Relaxed surfaces of Ti5VC6 (C2/m)

Miller indices refer to the conventional cell with roughly a = 5.3 Å, b = 9.1 Å, c = 5.3 Å, beta = 109.5°. A slab's termination, or an adsorbate's site, needn't be the most stable one. Unless it was free, the lattice is the bulk crystal's, which may come from another functional.

A (131) slab (30 C, 25 Ti and 5 V atoms), relaxed in r2SCAN:
60
Lattice="6.7894 0 0 -2.7169 8.1474 0 0 0 23.3461" pbc="T T F"
C 1.357 2.716 7.328
C 4.073 1.355 7.367
C -1.372 4.114 7.358
C 2.758 5.449 7.357
C -0.044 6.775 7.354
C 4.078 8.107 7.362
Ti 2.031 0.666 7.453
Ti 6.104 2.034 7.45
Ti 3.4 3.406 7.454
Ti 0.665 4.761 7.461
Ti 2.046 7.464 7.458
V 4.749 6.111 7.565
C 2.065 0.69 9.512
C 6.082 2.03 9.509
Ti 1.355 2.715 9.545
C 3.397 3.366 9.514
C 0.679 4.753 9.538
C -2.038 6.11 9.487
C 2.023 7.494 9.515
Ti -0.003 0.016 9.564
V 4.062 1.357 9.558
Ti -1.354 4.059 9.559
Ti 2.698 5.425 9.56
Ti 0.013 6.795 9.56
C 4.071 1.358 11.642
C 6.788 0.001 11.704
Ti 2.035 0.68 11.673
Ti 6.106 2.036 11.674
C 1.35 2.742 11.671
Ti 3.394 3.396 11.665
C -1.334 4.083 11.671
V 0.677 4.753 11.673
C 2.687 5.424 11.676
Ti 4.748 6.111 11.681
C 0.003 6.764 11.675
Ti 2.036 7.47 11.672
V 0.008 0.002 13.788
C 2.005 0.669 13.834
Ti 4.072 1.343 13.782
C -0.67 2.012 13.832
Ti 1.341 2.711 13.786
Ti -1.345 4.081 13.786
C 0.674 4.754 13.808
Ti 2.707 5.447 13.787
C -2.044 6.141 13.832
Ti -0.002 6.791 13.801
C 2.06 7.477 13.837
C 3.391 3.396 13.859
V 3.394 3.396 15.781
Ti 2.039 0.693 15.894
Ti 6.096 2.042 15.888
Ti 0.688 4.745 15.885
Ti 4.743 6.101 15.892
Ti 2.039 7.472 15.896
C 6.786 0.004 15.979
C 4.065 1.4 15.984
C 1.397 2.731 15.992
C 5.385 4.058 15.989
C 2.725 5.392 15.988
C -0.004 6.79 16.018

A (131) slab with C4Ti5V beyond the crystal's formula (28 C, 25 Ti and 5 V atoms), relaxed in r2SCAN:
58
Lattice="6.7894 0 0 -2.7169 8.1474 0 0 0 23.3461" pbc="T T F"
C 4.062 1.336 7.311
C 1.353 2.718 7.345
C -1.365 4.162 7.319
C 2.743 5.46 7.343
C -2.686 8.071 7.323
Ti 2.017 0.775 7.454
Ti 6.088 2.048 7.459
Ti 3.42 3.382 7.47
Ti 0.703 4.659 7.466
Ti 2.142 7.53 7.465
V 4.586 6.04 7.563
C 2.066 0.684 9.497
C 6.079 2.029 9.51
C 3.401 3.361 9.524
C 0.676 4.759 9.521
C 4.74 6.103 9.477
C 2.02 7.501 9.514
Ti 0.013 0.014 9.568
V 4.073 1.356 9.574
Ti 1.354 2.715 9.569
Ti -1.357 4.067 9.554
Ti 2.678 5.424 9.577
Ti 0.012 6.796 9.609
C 4.07 1.359 11.64
C -0.001 0.001 11.706
Ti 2.035 0.68 11.673
Ti 6.1 2.034 11.669
C 1.35 2.738 11.692
Ti 3.407 3.399 11.663
C -1.334 4.084 11.666
V 0.677 4.753 11.673
C 2.687 5.422 11.68
Ti 4.736 6.108 11.683
C 0.003 6.768 11.654
Ti 2.042 7.472 11.677
Ti 1.341 2.711 13.737
V 6.786 0.004 13.772
C 2.003 0.676 13.849
Ti 4.057 1.346 13.778
C -0.667 2.006 13.832
Ti -1.325 4.082 13.769
C 0.677 4.747 13.825
Ti 2.71 5.439 13.792
C -2.048 6.145 13.822
Ti -0.001 6.791 13.777
C 2.063 7.477 13.836
C 3.403 3.403 13.869
V 3.556 3.466 15.783
Ti 2.053 0.584 15.892
Ti 6 1.976 15.881
Ti 0.65 4.847 15.88
Ti 4.722 6.124 15.877
Ti 2.055 7.459 15.887
C 0.008 0.024 16.035
C 4.039 1.436 16.023
C 5.4 4.047 16.004
C 2.718 5.344 16.027
C 0 6.788 16.001

A (131) slab with C2Ti5V beyond the crystal's formula (32 C, 30 Ti and 6 V atoms), relaxed in r2SCAN:
68
Lattice="6.7894 0 0 -2.7169 8.1474 0 0 0 25.493" pbc="T T F"
C 4.082 1.373 7.333
C 1.336 2.733 7.296
C 2.773 5.456 7.336
C -0.084 6.751 7.315
Ti 3.282 3.337 7.422
Ti 1.969 7.467 7.397
C 4.039 8.107 7.416
Ti 2.058 0.66 7.477
Ti 6.112 1.901 7.477
Ti 0.77 4.809 7.483
V 4.643 6.292 7.573
C 2.076 0.685 9.524
C 6.058 2.012 9.504
C 3.401 3.365 9.513
C 0.683 4.774 9.523
C 4.736 6.125 9.494
Ti -0.053 6.756 9.548
Ti 0.071 0.048 9.607
V 4.009 1.491 9.563
Ti 1.327 2.723 9.569
Ti -1.337 4.06 9.622
Ti 2.748 5.329 9.561
C 4.075 1.351 11.621
Ti 2.045 0.676 11.686
Ti 6.106 2.026 11.695
C 1.347 2.741 11.675
Ti 3.391 3.387 11.702
C -1.335 4.084 11.659
V 0.679 4.768 11.68
C 2.689 5.429 11.693
Ti 4.742 6.122 11.687
C 0.013 6.766 11.661
Ti 2.034 7.473 11.75
C 4.066 8.144 11.704
Ti 2.713 5.428 13.743
C 2.009 0.67 13.834
Ti 4.073 1.367 13.791
C 6.117 2.013 13.818
Ti 1.358 2.728 13.798
Ti 5.419 4.078 13.807
C 0.681 4.757 13.789
C 4.734 6.136 13.832
Ti 0.005 6.779 13.806
C 2.058 7.472 13.8
V 4.068 8.133 13.813
C 3.388 3.403 13.872
Ti 2.012 0.694 15.871
Ti -0.652 2.031 15.924
V 3.454 3.263 15.93
Ti 0.604 4.706 15.886
Ti -1.989 6.145 15.945
Ti 1.999 7.573 15.932
C 4.063 1.389 15.98
C 1.406 2.742 15.989
C 5.388 4.069 15.969
C 0.011 6.776 15.999
C 4.064 8.128 15.97
V 0.104 6.609 17.92
Ti 1.352 2.853 18.016
Ti 5.406 4.094 18.016
Ti 3.977 8.092 18.01
Ti 4.182 1.417 18.071
C 0.708 4.795 18.077
Ti 2.778 5.435 18.096
C -0.662 2.021 18.197
C 3.382 3.381 18.16
C -1.959 6.151 18.178
C 1.974 7.445 18.157
